Relaxed crystal structures

Na3BiNi2O6 (C2/m), relaxed in r2SCAN+U:
{"group": "C2/m", "cell": {"a": 5.403, "b": 9.362, "c": 5.65, "beta": 108.37}, "sites": [["Bi", "2a", 0, 0, 0], ["Ni", "4g", 0, 0.3337, 0], ["Na", "2d", 0, 0.5, 0.5], ["Na", "4h", 0, 0.1747, 0.5], ["O", "4i", 0.263, 0, 0.7897], ["O", "8j", 0.2359, 0.1665, 0.2088]]}
